Relaxed point defects in NaV4O8 (I4/m)

Each is one defect in a periodic cell, named by the atoms that it adds and removes. Nearby atoms may have rearranged, and its site needn't be the most stable one. Unless it was free, the lattice is the bulk crystal's, which may come from another functional.

One O vacancy (Na5O39V20, net moment 27 μB), relaxed in r2SCAN:
64
Lattice="0 9.7171 0 -9.7171 0 0 4.8586 -4.8586 7.4214" pbc="T T T"
O -6.448 0.501 0
Na -0.039 0.734 0
V -3.191 1.412 0
O -6.278 3.047 0
V -8.151 3.254 0
O -0.348 3.252 0
O -2.9 3.369 0
O -9.274 6.357 0
V -1.372 6.535 0
O -3.34 6.658 0
V -6.46 8.516 0
O -3.286 9.311 0
O -7.734 8.027 1.333
O -5.302 8.005 1.406
O -1.848 1.466 1.471
O -4.432 1.651 1.453
V -6.297 1.787 1.535
O -8.243 1.943 1.47
V -1.58 3.431 1.48
O -8.079 4.517 1.472
O -1.591 5.239 1.505
O -1.473 7.782 1.513
V -3.409 8.004 1.453
Na -4.203 4.81 1.567
V -8.258 6.277 1.688
V -6.508 -1.457 2.95
O -3.272 -0.404 2.928
O -6.477 0.372 2.885
V -3.208 1.415 2.887
Na -0.647 -0.114 2.994
O -6.321 3.032 2.999
V 1.434 3.153 2.992
O -0.396 3.282 3.002
O -2.925 3.351 2.959
O -6.812 6.326 3.012
V -1.573 6.502 3.019
O -3.464 6.694 2.969
O 0.351 6.445 3.076
O -4.507 1.587 4.346
O -1.463 -1.827 4.422
V -3.425 -1.706 4.429
O -5.255 -1.576 4.42
O -1.953 1.468 4.41
V -6.432 1.643 4.402
Na -5.506 4.745 4.427
O 1.934 -1.508 4.463
O 1.395 1.835 4.452
V -1.65 3.401 4.472
O 1.587 4.454 4.494
O -1.619 5.231 4.536
V 1.651 6.274 4.534
V -3.399 1.419 5.734
V -1.439 -3.071 5.886
V 3.278 -1.427 5.941
O -3.221 -0.342 5.95
Na 0.656 -0.049 5.854
O 3.268 0.38 5.916
O 3.386 2.924 5.909
O 3.01 -3.393 5.951
O 0.427 -3.207 5.969
O -3.385 -2.915 5.951
O -0.443 3.146 6.016
V 1.45 3.146 5.968
O -2.875 3.169 6.088
